Relaxed structures from a DFT study of interstitial Ir in IrSi (Pnma)

They can include metastable forms and reference structures, such as a clean host or a free molecule. Learned potentials proposed many of the starting structures, and made any amorphous part.

A periodic cell (48 Ir and 48 Si atoms), relaxed in r2SCAN:
96
Lattice="0 -9.7603 6.2696 0 9.7603 6.2696 -11.0834 0 -6.2696" pbc="T T T"
Ir -11.077 0.813 -4.983
Si -10.078 -2.44 -2.738
Si -10.078 0.813 -2.738
Si -10.078 4.067 -2.738
Ir -8.319 -4.067 -1.849
Ir -8.319 -0.813 -1.849
Ir -8.319 2.44 -1.849
Ir -5.548 -0.813 -1.286
Ir -5.548 2.44 -1.286
Si -7.307 -5.694 -0.397
Si -7.307 -2.44 -0.397
Si -7.307 0.813 -0.397
Si -1.765 0.813 -0.397
Si -7.307 4.067 -0.397
Si -9.318 -7.32 0.397
Si -9.318 -4.067 0.397
Si -9.318 -0.813 0.397
Si -3.776 -0.813 0.397
Si -9.318 2.44 0.397
Si -3.776 2.44 0.397
Si -9.318 5.694 0.397
Ir -11.077 -5.694 1.286
Ir -5.535 -5.694 1.286
Ir -11.077 -2.44 1.286
Ir -5.535 -2.44 1.286
Ir -11.077 0.813 1.286
Ir -5.535 0.813 1.286
Ir -11.077 4.067 1.286
Ir -5.535 4.067 1.286
Ir -11.077 7.32 1.286
Ir -8.306 -8.947 1.848
Ir -8.306 -5.694 1.848
Ir -8.306 -2.44 1.848
Ir -2.764 -2.44 1.848
Ir -8.306 0.813 1.848
Ir -2.764 0.813 1.848
Ir -8.306 4.067 1.849
Ir -2.764 4.067 1.848
Ir -8.306 7.32 1.848
Si -6.547 -7.32 2.738
Si -6.547 -4.067 2.738
Si -1.006 -4.067 2.738
Si -6.547 -0.813 2.738
Si -1.006 -0.813 2.738
Si -6.547 2.44 2.738
Si -1.006 2.44 2.738
Si -6.547 5.694 2.738
Si -6.547 8.947 2.738
Si -4.536 -8.947 3.532
Si -4.536 -5.694 3.532
Si -10.078 -2.44 3.532
Si -4.536 -2.44 3.532
Si -10.078 0.813 3.532
Si -4.536 0.813 3.532
Si -10.078 4.067 3.532
Si -4.536 4.067 3.532
Si -4.536 7.32 3.532
Ir -2.777 -7.32 4.421
Ir -8.319 -4.067 4.421
Ir -2.777 -4.067 4.421
Ir -8.319 -0.813 4.421
Ir -2.777 -0.813 4.421
Ir -8.319 2.44 4.421
Ir -2.777 2.44 4.421
Ir -2.777 5.694 4.421
Ir -2.777 8.947 4.421
Ir -0.007 -7.32 4.983
Ir -5.548 -4.067 4.983
Ir -0.007 -4.067 4.983
Ir -5.548 -0.813 4.983
Ir -0.007 -0.813 4.983
Ir -5.548 2.44 4.983
Ir -0.007 2.44 4.983
Ir -5.548 5.694 4.983
Ir -0.007 5.694 4.983
Si -1.765 -5.694 5.873
Si -7.307 -2.44 5.873
Si -1.765 -2.44 5.873
Si -7.307 0.813 5.873
Si -1.765 0.813 5.873
Si -1.765 4.067 5.873
Si -1.765 7.32 5.873
Si -3.776 -4.067 6.667
Si -9.318 -0.813 6.667
Si -3.776 -0.813 6.667
Si -3.776 2.44 6.667
Si -3.776 5.694 6.667
Ir -5.535 -2.44 7.556
Ir -5.535 0.813 7.556
Ir -2.764 -2.44 8.118
Ir -2.764 0.813 8.118
Ir -2.764 4.067 8.118
Si -1.006 -4.067 9.007
Si -1.006 -0.813 9.007
Si -1.006 2.44 9.008
Ir -0.007 -0.813 11.253

A periodic cell (49 Ir and 48 Si atoms), relaxed in r2SCAN:
97
Lattice="0 -9.7603 6.2696 0 9.7603 6.2696 -11.0834 0 -6.2696" pbc="T T T"
Si -10.055 -2.578 -2.872
Si -10.08 4.15 -2.857
Si -10.128 0.816 -2.777
Ir -8.281 -1.206 -2.016
Ir -8.305 -4.087 -1.878
Ir -8.322 2.762 -1.929
Ir -5.531 -0.949 -1.299
Ir -5.54 2.528 -1.273
Ir -9.357 0.701 -0.565
Si -7.061 0.773 -0.623
Si -7.242 -5.667 -0.373
Si -1.741 0.801 -0.444
Si -7.29 -2.498 -0.336
Si -7.228 4.125 -0.345
Si -9.326 -4.116 0.313
Si -9.337 5.692 0.305
Si -9.338 -7.264 0.378
Si -3.788 -0.797 0.368
Si -3.764 2.414 0.393
Si -9.342 2.759 0.421
Si -9.406 -0.923 1.011
Ir -11.073 7.26 1.238
Ir -5.492 -5.756 1.284
Ir -11.05 -2.608 1.29
Ir -5.526 -2.387 1.313
Ir -5.579 0.835 1.267
Ir -0.011 0.794 1.262
Ir -5.501 4.022 1.322
Ir -8.271 -5.667 1.81
Ir -2.776 0.79 1.83
Ir -8.268 7.16 1.78
Ir -8.341 -8.818 1.863
Ir -8.263 -2.698 1.9
Ir -2.77 -2.377 1.856
Ir -2.768 4.022 1.87
Ir -8.261 4.182 1.885
Ir -8.393 1.026 2.024
Si -6.44 -4.094 2.74
Si -1.087 -4.044 2.734
Si -6.644 -0.772 2.705
Si -0.998 -0.849 2.712
Si -1.009 2.446 2.694
Si -6.575 8.917 2.681
Si -6.542 -7.306 2.759
Si -6.544 2.446 2.777
Si -6.461 5.687 2.752
Si -4.506 -5.677 3.52
Si -10.075 -2.515 3.549
Si -4.559 -2.39 3.538
Si -4.519 0.796 3.518
Si -10.089 4.123 3.499
Si -4.514 7.294 3.481
Si -4.558 -8.968 3.579
Si -4.516 4.037 3.578
Si -10.086 0.862 3.71
Ir -2.781 -7.303 4.431
Ir -8.307 -4.114 4.395
Ir -2.805 -4.017 4.42
Ir -8.31 -0.915 4.426
Ir -2.766 -0.825 4.432
Ir -2.759 2.377 4.419
Ir -8.321 2.596 4.447
Ir -2.807 5.729 4.428
Ir -2.753 8.912 4.413
Ir -0.005 -1.109 4.895
Ir -0.015 2.663 4.936
Ir -0.021 -7.164 5.01
Ir -5.524 -4.055 4.998
Ir -0.05 -4.036 4.962
Ir -11.05 -0.907 4.979
Ir -5.554 -0.777 4.985
Ir -5.535 2.396 4.993
Ir -0.053 5.634 4.967
Ir -5.532 5.702 5.018
Si -7.352 0.826 5.819
Si -1.824 -5.662 5.874
Si -7.274 -2.478 5.856
Si -1.784 -2.449 5.91
Si -1.669 0.788 5.859
Si -1.834 4.067 5.869
Si -1.785 7.323 5.884
Si -3.764 -4.066 6.706
Si -9.271 -0.827 6.73
Si -3.794 -0.777 6.664
Si -3.76 2.384 6.66
Si -3.773 5.707 6.715
Ir -0.01 -5.636 7.521
Ir -5.5 -2.44 7.532
Ir -0.007 4.154 7.54
Ir -5.584 0.83 7.588
Ir -0.049 0.899 7.672
Ir -2.738 -2.392 8.12
Ir -2.784 0.801 8.137
Ir -2.76 4.023 8.123
Si -1.089 -4.102 9.036
Si -0.964 -0.843 8.991
Si -1.014 2.513 9.046

A periodic cell (49 Ir and 48 Si atoms), relaxed in r2SCAN:
97
Lattice="0 -9.7603 6.2696 0 9.7603 6.2696 -11.0834 0 -6.2696" pbc="T T T"
Ir -11.057 -2.44 -3.533
Si -10.082 0.859 -2.806
Si -10.019 3.978 -2.84
Si -9.454 -2.44 -1.994
Ir -8.297 2.432 -1.868
Ir -8.293 -4.366 -1.833
Ir -8.293 -0.515 -1.833
Ir -5.54 -0.822 -1.262
Ir -5.545 2.438 -1.27
Si -7.282 -2.441 -0.445
Si -1.804 0.873 -0.386
Si -7.276 4.072 -0.42
Si -7.238 -5.784 -0.316
Si -7.237 0.903 -0.317
Si -9.308 -7.338 0.334
Si -9.308 2.457 0.334
Si -9.272 5.618 0.349
Si -3.767 -0.797 0.436
Si -3.802 2.495 0.381
Ir -10.898 7.32 0.389
Si -9.314 -4.134 0.469
Si -9.313 -0.747 0.468
Ir -11.056 -5.751 1.222
Ir -11.056 0.868 1.222
Ir -0.005 0.898 1.245
Ir -5.514 -5.708 1.313
Ir -5.534 -2.441 1.298
Ir -5.514 0.829 1.313
Ir -5.533 4.109 1.288
Ir -8.298 -8.905 1.818
Ir -8.341 -2.44 1.798
Ir -2.798 0.913 1.85
Ir -8.298 4.024 1.818
Ir -8.265 -5.801 1.855
Ir -2.748 -2.441 1.902
Ir -8.265 0.921 1.854
Ir -2.763 4.066 1.869
Ir -8.349 7.32 1.883
Si -6.503 -7.348 2.743
Si -1.169 -4.323 2.741
Si -6.543 -4.059 2.725
Si -6.542 -0.821 2.725
Si -1.17 -0.557 2.741
Si -6.503 2.468 2.743
Si -1.036 2.478 2.736
Si -6.563 5.7 2.756
Si -6.562 8.94 2.756
Si -10.019 0.901 3.429
Si -4.557 -8.956 3.54
Si -4.528 -2.441 3.53
Si -10.081 4.021 3.464
Si -4.556 4.076 3.539
Si -4.574 -5.68 3.552
Si -10.13 -2.44 3.606
Si -4.574 0.8 3.552
Si -4.512 7.32 3.569
Ir -2.804 -7.288 4.426
Ir -8.305 -4.091 4.392
Ir -8.305 -0.789 4.392
Ir -8.297 2.448 4.402
Ir -2.804 2.407 4.426
Ir -2.778 5.591 4.423
Ir -2.779 9.049 4.424
Ir -2.798 -4.141 4.465
Ir -2.798 -0.739 4.464
Ir -0.019 -7.326 4.937
Ir -0.019 2.445 4.937
Ir -0.003 5.406 4.878
Ir -0.005 -4.184 4.987
Ir -5.545 -4.031 4.996
Ir -5.546 -0.85 4.996
Ir -0.005 -0.697 4.986
Ir -5.545 2.443 5
Ir -5.54 5.701 5.007
Si -7.276 0.808 5.85
Si -1.941 7.32 5.776
Si -1.786 -5.718 5.907
Si -7.314 -2.44 5.864
Si -1.763 -2.44 5.85
Si -1.787 0.838 5.907
Si -1.803 4.007 5.883
Si -9.271 -0.739 6.618
Si -3.791 -4.046 6.696
Si -3.791 -0.834 6.696
Si -3.802 2.385 6.651
Si -3.766 5.677 6.705
Ir -0.005 3.981 7.514
Ir -5.57 -2.441 7.587
Ir -0.02 -2.437 7.566
Ir -5.533 0.771 7.558
Ir -2.778 -2.44 8.141
Ir -2.764 0.813 8.139
Ir -2.797 3.968 8.119
Si -1.002 -4.102 8.976
Si -1.004 -0.778 8.978
Si -1.036 2.402 9.005
Ir -0.003 -0.526 11.148

A periodic cell (49 Ir and 48 Si atoms), relaxed in r2SCAN:
97
Lattice="0 -9.7603 6.2696 0 9.7603 6.2696 -11.0834 0 -6.2696" pbc="T T T"
Ir -10.33 -2.447 -2.954
Si -10.07 0.818 -2.814
Si -10.07 3.959 -2.817
Ir -8.312 2.409 -1.869
Ir -8.35 -4.27 -1.731
Ir -8.35 -0.623 -1.731
Ir -5.563 -0.83 -1.312
Ir -5.545 2.454 -1.286
Si -9.677 -2.447 -0.798
Si -7.237 -2.447 -0.475
Si -7.286 4.107 -0.462
Si -1.787 0.826 -0.406
Si -7.264 -5.805 -0.343
Si -7.264 0.912 -0.343
Si -9.323 -7.468 0.34
Si -3.788 -0.829 0.319
Si -9.323 2.574 0.34
Si -9.352 5.727 0.258
Si -3.793 2.402 0.41
Si -9.304 -4.337 0.62
Si -9.303 -0.556 0.62
Ir -5.526 -5.699 1.276
Ir -5.583 -2.447 1.256
Ir -0.013 0.689 1.253
Ir -5.526 0.805 1.276
Ir -5.545 4.172 1.273
Ir -8.309 -9.107 1.802
Ir -8.389 -2.447 1.758
Ir -2.79 -2.447 1.769
Ir -2.77 0.716 1.828
Ir -2.783 4.027 1.817
Ir -8.309 4.214 1.802
Ir -8.27 7.314 1.755
Ir -8.273 -5.971 1.882
Ir -8.273 1.078 1.882
Si -6.484 -7.396 2.719
Si -6.551 -4.07 2.693
Si -0.994 -3.926 2.727
Si -0.994 -0.967 2.727
Si -6.552 -0.823 2.693
Si -1.058 2.333 2.721
Si -6.484 2.503 2.718
Si -6.581 5.743 2.763
Si -6.581 8.885 2.763
Si -4.565 -8.953 3.508
Si -4.541 -5.687 3.51
Si -10.145 -2.446 3.524
Si -4.516 -2.447 3.482
Si -4.541 0.794 3.51
Si -10.07 0.908 3.452
Si -10.07 4.049 3.456
Si -4.565 4.06 3.508
Si -4.475 7.314 3.529
Ir -8.314 -4.049 4.33
Ir -8.314 -0.844 4.33
Ir -2.788 5.561 4.338
Ir -2.788 9.066 4.338
Ir -2.807 -7.323 4.395
Ir -2.757 -4.103 4.409
Ir -2.757 -0.79 4.409
Ir -2.807 2.43 4.395
Ir -8.312 2.457 4.4
Ir -0.016 5.516 4.847
Ir -0.033 -7.321 4.948
Ir -0.033 2.428 4.948
Ir -5.528 -4.056 4.953
Ir -5.528 -0.837 4.953
Ir -5.545 2.413 4.984
Ir -5.562 5.697 4.958
Ir -0.03 -4.36 5.094
Ir -0.03 -0.534 5.094
Si -1.857 7.314 5.634
Si -7.257 -2.446 5.799
Si -1.766 -2.447 5.828
Si -7.286 0.76 5.808
Si -1.835 -5.75 5.89
Si -1.835 0.857 5.89
Si -1.787 4.04 5.864
Si -9.352 -0.86 6.528
Si -3.788 5.696 6.589
Si -3.756 -4.066 6.655
Si -3.756 -0.827 6.655
Si -3.793 2.465 6.679
Ir -0.021 7.314 7.065
Ir -0.001 -5.89 7.528
Ir -5.494 -2.447 7.533
Ir -0.017 -2.447 7.491
Ir -5.545 0.695 7.542
Ir -0.001 0.997 7.528
Ir -0.013 4.178 7.523
Ir -2.73 -2.446 8.103
Ir -2.783 0.84 8.087
Ir -2.769 4.151 8.097
Si -0.99 -4.151 8.901
Si -0.989 -0.742 8.9
Si -1.058 2.534 8.991
Ir -0.016 -0.648 11.117

A periodic cell (49 Ir and 48 Si atoms), relaxed in r2SCAN:
97
Lattice="0 -9.7603 6.2696 0 9.7603 6.2696 -11.0834 0 -6.2696" pbc="T T T"
Si -10.013 -2.44 -2.708
Si -10.103 0.814 -2.73
Si -10.079 4.08 -2.727
Ir -8.326 -4.194 -1.9
Ir -8.326 -0.688 -1.9
Ir -8.345 2.443 -1.843
Ir -5.553 -0.642 -1.39
Ir -5.571 2.446 -1.289
Ir -11.066 5.71 -1.284
Si -7.395 -2.441 -0.604
Si -7.325 -5.714 -0.374
Si -7.325 0.833 -0.374
Si -1.741 0.766 -0.43
Si -7.373 4.017 -0.348
Si -3.807 -0.855 0.29
Si -9.331 -7.289 0.442
Si -9.326 -4.058 0.351
Si -9.326 -0.823 0.351
Si -3.778 2.299 0.372
Si -9.331 2.408 0.442
Si -9.294 5.7 0.417
Ir -5.559 -2.441 0.828
Ir -11.063 -5.692 1.309
Ir -5.551 -5.576 1.285
Ir -5.551 0.695 1.285
Ir 0.001 0.702 1.305
Ir -11.063 0.811 1.309
Ir -5.539 3.876 1.291
Ir -11.032 7.319 1.296
Ir -8.321 -8.914 1.849
Ir -8.328 -2.441 1.801
Ir -2.725 -2.442 1.787
Ir -2.763 0.659 1.834
Ir -8.321 4.033 1.849
Ir -8.307 -5.603 1.86
Ir -8.307 0.722 1.86
Ir -2.727 3.795 1.914
Ir -8.269 7.32 1.866
Si -6.527 5.616 2.663
Si -6.527 9.024 2.663
Si -6.595 -7.22 2.754
Si -1.036 -4.012 2.795
Si -6.531 -3.919 2.759
Si -6.531 -0.961 2.76
Si -1.036 -0.869 2.795
Si -6.596 2.339 2.753
Si -0.938 2.371 2.75
Ir -4.783 -2.44 3.348
Si -4.524 -8.846 3.484
Si -4.525 -5.704 3.488
Si -10.054 -2.44 3.513
Si -10.079 0.8 3.542
Si -4.525 0.823 3.488
Si -4.524 3.965 3.484
Si -10.103 4.065 3.54
Si -4.6 7.32 3.556
Ir -2.767 -7.296 4.432
Ir -8.294 -4.097 4.441
Ir -8.295 -0.784 4.441
Ir -8.345 2.436 4.427
Ir -2.767 2.416 4.432
Ir -2.769 5.717 4.362
Ir -2.769 8.921 4.362
Ir -2.804 -4.264 4.57
Ir -2.804 -0.616 4.57
Ir -5.554 5.521 4.879
Ir 0 -7.342 5.016
Ir -0.017 -4.058 4.99
Ir -11.066 -0.831 4.985
Ir -0.017 -0.823 4.99
Ir -5.571 2.434 4.98
Ir 0 2.461 5.016
Ir -5.568 -4.353 5.127
Ir -5.567 -0.528 5.127
Si -4.13 -2.44 5.505
Si -1.69 -2.44 5.826
Si -1.74 4.113 5.84
Si -1.712 7.32 5.831
Si -7.304 -2.44 5.86
Si -7.373 0.863 5.922
Si -1.719 -5.799 5.959
Si -1.719 0.918 5.958
Si -3.778 2.581 6.642
Si -3.807 5.733 6.559
Si -9.294 -0.821 6.687
Si -3.758 -4.332 6.921
Si -3.758 -0.549 6.921
Ir -5.555 -2.44 7.523
Ir -0.037 -2.44 7.558
Ir -5.538 1.004 7.561
Ir 0.001 4.178 7.574
Ir -2.844 -2.44 8.058
Ir -2.763 4.22 8.104
Ir -2.727 1.085 8.183
Si -1.006 -4.064 8.994
Si -1.006 -0.817 8.994
Si -0.938 2.509 9.02

A periodic cell (49 Ir and 48 Si atoms), relaxed in r2SCAN:
97
Lattice="0 -9.7603 6.2696 0 9.7603 6.2696 -11.0834 0 -6.2696" pbc="T T T"
Si -10.092 -2.445 -2.803
Si -10.101 4.051 -2.759
Si -10.153 0.872 -2.713
Ir -8.328 -0.483 -1.8
Ir -8.345 2.408 -1.772
Ir -8.455 -4.538 -1.509
Ir -11.076 -0.861 -1.336
Ir -5.534 -0.649 -1.252
Ir -5.52 2.391 -1.298
Ir -11.082 5.683 -1.305
Si -7.342 -2.383 -0.452
Si -1.775 0.821 -0.475
Si -7.294 4.002 -0.355
Si -7.179 -5.905 -0.269
Si -7.272 0.897 -0.255
Si -9.385 -7.28 0.337
Si -3.687 2.4 0.338
Si -9.246 5.683 0.334
Si -9.352 -0.783 0.385
Si -3.755 -0.818 0.393
Si -9.372 2.433 0.466
Si -9.308 -4.101 0.599
Ir -8.333 7.687 1.004
Ir -11.079 0.76 1.241
Ir -5.473 3.767 1.231
Ir -5.462 -5.814 1.281
Ir -11.081 -5.702 1.278
Ir -11.076 -2.485 1.263
Ir -5.577 -2.386 1.283
Ir -5.506 0.812 1.325
Ir -0.058 0.994 1.258
Ir -11.038 4.179 1.251
Ir -11.064 7.33 1.261
Ir -2.794 -2.464 1.832
Ir -2.748 0.815 1.83
Ir -2.764 4.056 1.849
Ir -8.311 -8.81 1.904
Ir -8.265 -5.888 1.902
Ir -8.311 -2.319 1.862
Ir -8.32 0.788 1.943
Ir -8.25 4.039 1.867
Si -6.191 5.541 2.416
Si -6.542 -4.122 2.619
Si -1.009 -4.014 2.737
Si -0.991 -0.796 2.671
Si -6.519 -7.367 2.805
Si -6.548 -0.781 2.777
Si -6.567 2.376 2.813
Si -1.05 2.514 2.798
Si -6.599 9.114 2.774
Ir -7.715 6.968 3.291
Si -10.117 4.055 3.448
Si -4.452 -8.937 3.494
Si -4.465 -5.759 3.476
Si -10.037 -2.492 3.525
Si -10.167 0.816 3.54
Si -4.464 0.812 3.508
Si -4.534 7.433 3.535
Si -4.579 -2.483 3.586
Si -4.527 4.01 3.567
Ir -8.281 -4.292 4.288
Ir -2.755 -7.276 4.35
Ir -2.793 -4.061 4.407
Ir -2.764 -0.871 4.385
Ir -8.374 2.442 4.428
Ir -2.779 2.465 4.434
Ir -2.813 5.712 4.404
Ir -2.768 8.905 4.399
Ir -8.339 -0.801 4.535
Ir -0.049 -7.239 4.925
Ir -5.595 5.77 4.852
Ir -5.529 -4.317 5.003
Ir -0.023 -4.1 4.96
Ir -5.542 -0.701 4.968
Ir -5.529 2.369 5.008
Ir -0.035 2.524 5.015
Si -7.028 -2.564 5.469
Si -1.75 0.784 5.813
Si -1.788 -5.666 5.866
Si -1.746 -2.467 5.854
Si -7.303 0.832 5.907
Si -1.778 4.124 5.867
Si -1.794 7.288 5.879
Si -3.745 -0.818 6.615
Si -9.578 -0.408 6.582
Si -3.861 5.721 6.63
Si -3.821 -4.082 6.679
Si -3.683 2.426 6.686
Ir -5.56 -2.233 7.546
Ir -5.495 0.84 7.545
Ir -2.784 -2.45 8.091
Ir -2.726 0.744 8.089
Ir -2.722 4.155 8.087
Si -0.998 2.468 8.898
Si -1.035 -4.065 9.004
Si -1.008 -0.86 8.961
Ir -0.055 -0.898 11.181

A periodic cell (49 Ir and 48 Si atoms), relaxed in r2SCAN:
97
Lattice="0 -9.7603 6.2696 0 9.7603 6.2696 -11.0834 0 -6.2696" pbc="T T T"
Si -10.103 -2.465 -2.773
Si -10.102 4.09 -2.774
Si -10.079 0.815 -2.719
Ir -8.322 -0.929 -1.853
Ir -8.321 2.555 -1.853
Ir -8.335 -4.072 -1.804
Ir -5.525 -1.112 -1.303
Ir -5.525 2.739 -1.303
Si -6.686 0.813 -1.141
Si -1.746 0.813 -0.436
Si -7.252 -5.605 -0.297
Si -7.315 -2.484 -0.331
Si -7.314 4.113 -0.332
Si -9.32 -7.284 0.422
Si -9.351 -4.105 0.398
Si -9.489 -1.067 0.395
Si -3.794 -0.808 0.377
Ir -8.29 0.814 0.398
Si -3.795 2.435 0.378
Si -9.483 2.699 0.389
Si -9.352 5.731 0.397
Ir -11.064 0.82 1.229
Ir -11.079 -5.694 1.263
Ir -5.498 -5.585 1.278
Ir -5.53 -2.485 1.314
Ir -5.583 0.812 1.251
Ir -0.012 0.817 1.261
Ir -5.53 4.112 1.315
Ir -11.079 7.319 1.263
Ir -8.336 -8.941 1.836
Ir -2.764 -2.401 1.844
Ir -2.803 0.813 1.815
Ir -2.766 4.028 1.845
Ir -8.289 -5.64 1.91
Ir -8.321 -2.523 1.888
Ir -8.32 4.153 1.887
Ir -8.289 7.263 1.911
Si -6.544 -7.253 2.664
Si -1.023 -0.792 2.704
Ir -8.129 0.812 2.745
Si -1.025 2.42 2.707
Si -6.548 8.88 2.665
Si -6.542 -4.05 2.798
Si -1.033 -4.013 2.752
Si -6.503 -0.891 2.784
Si -6.503 2.515 2.782
Si -6.541 5.677 2.799
Si -4.471 -5.603 3.449
Si -4.47 7.231 3.449
Si -10.12 -2.499 3.52
Si -4.547 0.813 3.539
Si -10.119 4.126 3.519
Si -4.514 -8.948 3.578
Si -4.508 -2.436 3.552
Si -10.257 0.814 3.625
Si -4.509 4.063 3.553
Ir -2.773 -7.327 4.396
Ir -2.778 -4.07 4.402
Ir -2.777 -0.777 4.406
Ir -2.779 2.404 4.407
Ir -2.778 5.697 4.403
Ir -2.772 8.954 4.394
Ir -8.336 -4.061 4.465
Ir -8.319 -1.101 4.526
Ir -8.319 2.728 4.523
Ir -0.03 -0.886 4.938
Ir -0.031 2.513 4.938
Ir -0.012 -7.219 4.978
Ir -5.53 -4.074 5
Ir -0.036 -4.035 4.976
Ir -5.537 -0.839 5.01
Ir -5.537 2.464 5.01
Ir -5.53 5.703 5
Ir -0.036 5.659 4.977
Si -1.805 -2.427 5.849
Si -7.362 0.813 5.796
Si -1.807 4.053 5.85
Si -1.79 -5.702 5.863
Si -1.761 0.814 5.872
Si -1.788 7.33 5.862
Si -7.252 -2.529 5.974
Si -3.736 -4.094 6.658
Si -9.318 -0.848 6.697
Si -3.774 -0.806 6.678
Si -3.776 2.433 6.678
Si -3.735 5.721 6.657
Ir -5.497 -2.546 7.548
Ir -0.03 -2.542 7.553
Ir -5.573 0.812 7.605
Ir -0.031 4.163 7.553
Ir -2.746 -2.456 8.089
Ir -2.767 0.814 8.105
Ir -2.747 4.083 8.089
Si -1.034 -4.122 9.022
Si -0.998 -0.828 8.964
Si -1.001 2.457 8.969
Ir -0.01 -0.913 11.248

A periodic cell (49 Ir and 48 Si atoms), relaxed in r2SCAN:
97
Lattice="0 -9.7603 6.2696 0 9.7603 6.2696 -11.0834 0 -6.2696" pbc="T T T"
Si -10.046 0.84 -2.883
Si -10.046 4.013 -2.883
Si -10.075 -2.313 -2.801
Ir -8.294 2.427 -2.345
Ir -8.314 -3.89 -1.883
Ir -8.302 -0.709 -1.888
Ir -11.009 -7.334 -1.385
Ir -5.524 2.427 -1.372
Ir -5.545 -0.736 -1.313
Si -7.325 -5.63 -0.51
Si -7.257 -2.353 -0.42
Si -1.763 0.803 -0.449
Si -7.321 0.947 -0.414
Si -7.321 3.906 -0.414
Ir -9.069 2.426 0.175
Si -9.328 -3.979 0.311
Si -9.327 -0.838 0.314
Si -3.798 2.426 0.34
Si -9.327 5.691 0.314
Si -9.252 -7.334 0.382
Si -3.773 -0.814 0.369
Ir -5.526 -5.581 1.197
Ir 0 0.825 1.189
Ir -5.508 -2.45 1.254
Ir -5.558 0.77 1.268
Ir -5.558 4.083 1.268
Ir -11.048 0.603 1.397
Ir -11.048 4.251 1.397
Ir -8.299 -9.132 1.706
Ir -8.299 -5.535 1.706
Ir -8.281 -2.448 1.807
Ir -2.769 -2.433 1.843
Ir -2.786 0.817 1.812
Ir -2.786 4.036 1.812
Ir -8.281 7.301 1.807
Ir -8.285 0.514 1.954
Ir -8.285 4.339 1.953
Si -9.722 2.427 2.331
Si -6.458 -7.334 2.493
Si -6.527 -4.061 2.723
Si -6.479 -0.877 2.749
Si -1.028 -0.78 2.666
Si -6.548 2.426 2.687
Si -1.057 2.427 2.658
Si -6.479 5.73 2.749
Si -6.527 8.914 2.723
Si -1.05 -3.975 2.785
Si -4.526 -8.951 3.448
Si -4.526 -5.716 3.448
Si -10.075 -2.594 3.469
Si -4.521 -2.485 3.538
Si -4.558 0.807 3.513
Si -4.558 4.046 3.513
Si -4.521 7.339 3.538
Si -10.094 0.535 3.748
Si -10.094 4.318 3.748
Ir -8.297 2.427 4.35
Ir -2.731 -7.334 4.385
Ir -8.302 -4.198 4.381
Ir -2.789 -4.082 4.405
Ir -8.314 -1.018 4.387
Ir -2.769 -0.715 4.401
Ir -2.82 2.427 4.392
Ir -2.77 5.569 4.401
Ir -2.789 8.935 4.405
Ir -5.531 -0.86 4.946
Ir -0.006 -0.673 4.93
Ir -0.044 2.427 4.883
Ir -0.006 5.526 4.931
Ir -5.531 5.713 4.946
Ir -5.545 -4.171 4.956
Ir -0.042 -3.809 5.01
Ir -5.584 2.427 4.963
Si -1.763 -5.71 5.821
Si -1.831 -2.385 5.847
Si -7.325 0.722 5.759
Si -1.831 7.238 5.847
Si -7.257 -2.554 5.85
Si -1.733 0.856 5.891
Si -1.733 3.998 5.891
Si -3.773 -4.093 6.639
Si -9.328 -0.928 6.581
Si -3.749 -0.828 6.636
Si -3.75 5.681 6.636
Si -3.839 2.427 6.658
Ir 0 -5.732 7.458
Ir -5.508 -2.457 7.524
Ir -0.002 -2.43 7.529
Ir -5.526 0.674 7.466
Ir -0.002 7.283 7.529
Ir -2.769 -2.474 8.113
Ir -2.752 0.81 8.086
Ir -2.752 4.044 8.087
Si -1.028 -4.127 8.936
Si -1.079 2.427 8.922
Si -1.05 -0.932 9.055
Ir -0.042 -1.098 11.28

A periodic cell (49 Ir and 48 Si atoms), relaxed in r2SCAN:
97
Lattice="0 -9.7603 6.2696 0 9.7603 6.2696 -11.0834 0 -6.2696" pbc="T T T"
Si -10.109 0.871 -2.766
Si -10.092 4.039 -2.789
Si -10.247 -2.442 -2.66
Ir -8.308 -4.356 -1.758
Ir -8.309 -0.527 -1.762
Ir -8.325 2.433 -1.819
Ir -5.527 -0.793 -1.275
Ir -5.519 2.447 -1.284
Si -7.352 -2.442 -0.489
Si -1.797 0.798 -0.435
Si -7.242 -5.785 -0.311
Si -7.241 0.899 -0.312
Si -7.304 4.019 -0.346
Si -9.342 -7.285 0.382
Si -9.305 -4.102 0.415
Si -9.311 -0.778 0.405
Si -3.764 -0.823 0.392
Si -9.341 2.399 0.383
Si -3.724 2.466 0.374
Si -9.478 5.437 0.38
Ir -8.279 7.318 0.382
Ir -11.069 -5.696 1.249
Ir -11.069 0.811 1.248
Ir -11.054 7.322 1.214
Ir -5.487 -5.803 1.263
Ir -5.563 -2.442 1.32
Ir -5.487 0.918 1.263
Ir -0.02 0.907 1.268
Ir -5.52 4.021 1.3
Ir -8.325 -2.429 1.821
Ir -2.757 -2.442 1.82
Ir -2.736 0.826 1.805
Ir -2.755 4.106 1.829
Ir -8.31 -8.865 1.873
Ir -8.278 -5.756 1.896
Ir -8.278 0.862 1.895
Ir -8.311 3.979 1.873
Si -6.538 -4.136 2.647
Si -0.987 -4.085 2.681
Si -0.991 -0.8 2.684
Si -6.533 -0.749 2.651
Si -1.024 2.492 2.736
Ir -8.119 7.317 2.729
Si -6.53 -7.34 2.784
Si -6.531 2.454 2.783
Si -6.494 5.614 2.769
Si -6.493 9.019 2.767
Si -4.46 -5.785 3.434
Si -4.459 0.901 3.435
Si -4.498 -8.954 3.538
Si -10.068 -2.441 3.537
Si -10.092 0.835 3.481
Si -10.109 4.005 3.505
Si -4.498 4.069 3.537
Si -4.536 7.316 3.524
Si -4.504 -2.444 3.562
Ir -2.767 -7.318 4.388
Ir -8.31 -4.186 4.401
Ir -2.761 -4.062 4.379
Ir -2.763 -0.825 4.381
Ir -8.311 -0.7 4.402
Ir -8.326 2.443 4.45
Ir -2.767 2.437 4.387
Ir -2.767 5.726 4.392
Ir -2.769 8.908 4.391
Ir -0.019 5.617 4.923
Ir -0.026 -7.356 4.962
Ir -5.515 -4.368 4.95
Ir 0.001 -4.169 4.964
Ir -0.002 -0.714 4.963
Ir -5.515 -0.517 4.951
Ir -5.52 2.43 4.985
Ir -0.026 2.47 4.961
Ir -5.526 5.665 4.995
Si -6.676 -2.443 5.112
Si -1.778 -5.686 5.848
Si -1.735 -2.443 5.819
Si -1.78 0.802 5.847
Si -1.795 4.078 5.836
Si -7.303 0.857 5.923
Si -1.75 7.318 5.857
Si -3.785 -4.063 6.631
Si -3.785 -0.822 6.633
Si -9.473 -0.558 6.644
Si -3.725 2.41 6.643
Si -3.764 5.698 6.663
Ir -5.572 -2.445 7.506
Ir -0.001 -2.44 7.516
Ir -0.019 3.962 7.538
Ir -5.52 0.855 7.569
Ir -2.792 -2.443 8.07
Ir -2.755 0.771 8.1
Ir -2.736 4.048 8.074
Si -1.012 -4.048 8.96
Si -1.014 -0.836 8.961
Si -1.024 2.382 9.008
Ir -0.021 -0.741 11.192
